Relaxed surfaces of Mo6PbO12 (R-3)

Miller indices refer to the conventional cell with roughly a = 9.9 Å, c = 8.2 Å. A slab's termination, or an adsorbate's site, needn't be the most stable one. Unless it was free, the lattice is the bulk crystal's, which may come from another functional.

A (10-10) slab (24 Mo, 48 O and 4 Pb atoms), relaxed in r2SCAN with the first 30 atoms held:
76
Lattice="8.2349 0 0 0 10.1284 0 0 0 26.103" pbc="T T F"
O 1.233 7.793 10.991
O 7.002 2.037 11.163
Mo 0.286 6.063 11.42
O 3.625 6.15 11.358
O 0.88 0.448 11.625
Mo 5.776 0.545 11.67
Mo 2.459 4.519 11.682
O 7.355 4.616 11.726
Mo 7.949 9.13 11.932
O 4.61 9.043 11.993
O 1.233 3.027 12.189
O 7.002 7.4 12.361
O 4.61 1.534 12.77
Mo 7.949 1.544 12.876
O 1.512 5.756 12.965
Pb 2.745 0 13.138
O 3.978 4.373 13.31
Mo 5.776 8.585 13.4
O 0.88 8.595 13.506
O 6.723 2.729 13.914
O 4.257 7.101 14.087
Mo 5.776 0.999 14.343
O 0.88 1.086 14.282
O 6.37 5.512 14.549
Mo 3.031 5.609 14.594
Mo 7.949 9.584 14.606
O 4.61 9.68 14.65
O 1.865 3.979 14.917
Mo 5.204 4.065 14.856
O 6.723 8.091 15.112
O 2.085 0.533 7.366
Pb 8.049 2.364 7.426
O 1.26 4.478 7.466
O 6.19 8.118 7.688
O 6.255 0.726 7.913
O 3.634 2.643 7.91
Mo 2.777 9.138 8.086
O 1.521 7.404 8.201
Mo 5.584 9.393 8.611
O 3.658 5.615 8.682
Mo 0.464 5.834 8.668
O 7.429 4 8.938
Mo 3.051 1.341 9.018
Mo 2.468 4.173 8.965
O 1.312 2.278 9.344
O 3.891 8.356 9.407
O 7.378 6.561 9.792
Mo 2.496 6.74 9.936
O 4.444 0.822 10.072
Pb 5.506 5.007 10.197
O 6.676 9.413 10.336
O 3.56 3.438 10.505
Mo 0.29 3.581 10.584
O 4.281 2.293 15.252
Mo 5.212 6.554 15.8
O 1.923 6.841 15.804
O 7.027 0.659 15.947
Pb 8.203 5.103 16.075
Mo 3.038 3.439 16.262
O 0.88 9.227 16.261
O 6.375 3.533 16.453
O 1.858 1.817 16.67
O 4.122 7.751 16.898
Mo 2.32 8.417 17.236
O 6.292 6.022 17.29
Mo 3.008 5.956 17.385
Mo 0.113 0.341 17.617
O 1.845 4.45 17.565
Mo 5.085 4.413 17.564
O 3.976 2.784 18.03
O 3.406 9.878 18.067
Mo 2.546 1.306 18.311
O 1.731 7.299 18.5
O 7.324 9.566 18.572
O 4.162 5.549 18.829
O 0.866 1.49 19.034

A (02-21) slab (18 Mo, 36 O and 3 Pb atoms), relaxed in r2SCAN with the first 21 atoms held:
57
Lattice="8.0209 0 0 -1.626 7.8543 0 0 0 26.0953" pbc="T T F"
O 1.545 0.142 11.063
O 2.466 3.123 11.161
O 3.837 5.385 11.846
Mo 0.866 3.835 11.854
Mo -0.431 6.178 11.897
O 2.728 7.828 11.864
O 6.121 2.125 12.589
O 5.865 7.394 12.62
Mo 2.127 6.087 12.687
O -0.718 4.488 12.921
Pb 4.01 3.265 13.048
O 0.718 2.042 13.174
Mo 5.894 0.444 13.408
O 1.9 4.406 13.506
O 0.53 6.991 13.475
Mo 0.431 0.352 14.198
O 4.184 1.146 14.249
Mo 7.155 2.696 14.241
O 3.667 6.556 14.232
O 5.555 3.407 14.934
O 6.476 6.388 15.032
O 2.796 7.711 6.592
O 5.333 2.371 7.069
O -0.868 4.192 7.923
Mo 4.85 0.6 8.039
Mo 3.825 2.896 8.202
O 2.086 4.053 8.667
O 0.518 6.734 8.711
Mo 6.154 3.024 8.843
O 6.509 1.107 8.986
Pb 0.865 1.015 9.097
O 3.376 1.21 9.22
O 3.169 6.706 9.302
Mo 0.282 5.049 9.505
O 4.628 3.713 9.838
O -0.276 3.195 10.304
Mo 2.837 4.931 10.312
O 6.651 5.726 10.301
Mo 1.611 7.252 10.408
Mo 4.784 7.132 15.688
O 1.37 0.804 15.795
Mo 5.184 1.599 15.784
O 0.276 3.336 15.792
O 3.392 2.818 16.258
Mo -0.282 1.481 16.59
O 3.226 7.678 16.794
O 4.645 5.321 16.876
Pb -0.865 5.516 16.999
O 1.512 5.423 17.109
Mo 1.867 3.507 17.252
O 5.935 2.478 17.429
O 5.877 7.651 17.385
Mo 4.196 3.634 17.893
Mo 3.171 5.93 18.057
O 0.868 2.338 18.172
O 2.688 4.159 19.027
O 3.598 6.674 19.504

A (01-12) slab (18 Mo, 36 O and 3 Pb atoms), relaxed in r2SCAN:
57
Lattice="6.4598 0 0 0 10.1284 0 0 0 25.8" pbc="T T F"
O 5.492 3.508 7.039
O 6.135 8.819 7.19
O 5.039 6.124 7.297
Mo 0.708 3.549 7.885
O 2.513 4.258 7.981
Mo 6.162 7.301 7.985
O 1.442 6.798 8.05
Mo 4.765 4.33 8.65
O 0.782 2.044 9.011
Mo 1.677 5.299 9.502
Pb 1.282 10.007 9.537
O 5.631 7.768 9.742
O 3.859 5.634 9.796
O 4.632 2.828 9.924
O 5.401 0.242 10.212
Mo 0.1 3.395 10.368
Mo 5.719 5.892 10.519
O 1.932 3.868 10.841
O 1.124 6.481 10.913
O 2.749 0.928 11.125
O 3.429 8.484 11.076
Mo 5.206 8.969 11.521
Mo 4.5 1.423 11.604
O 5.815 4.52 11.808
O 0.037 1.939 11.924
O 0.84 9.379 11.929
Mo 2.91 9.591 12.56
O 5.442 7.463 12.747
Pb 1.48 5.064 12.9
O 3.978 2.666 13.053
Mo 0.05 0.538 13.24
O 2.121 0.75 13.871
O 2.923 8.19 13.876
O 3.605 5.608 13.992
Mo 4.92 8.705 14.196
Mo 4.214 1.159 14.279
O 5.992 1.645 14.724
O 0.212 9.201 14.675
O 1.836 3.647 14.887
O 1.029 6.261 14.958
Mo 3.702 4.237 15.28
Mo 2.861 6.734 15.432
O 4.02 9.886 15.588
O 4.788 7.3 15.876
O 5.562 4.494 16.004
O 3.789 2.361 16.058
Pb 1.679 0.121 16.263
Mo 1.283 4.83 16.298
O 2.179 8.085 16.789
Mo 4.655 5.798 17.15
O 1.519 3.33 17.75
Mo 3.259 2.827 17.815
O 0.447 5.87 17.819
Mo 2.253 6.579 17.914
O 4.381 4.005 18.503
O 3.286 1.309 18.61
O 3.929 6.621 18.761
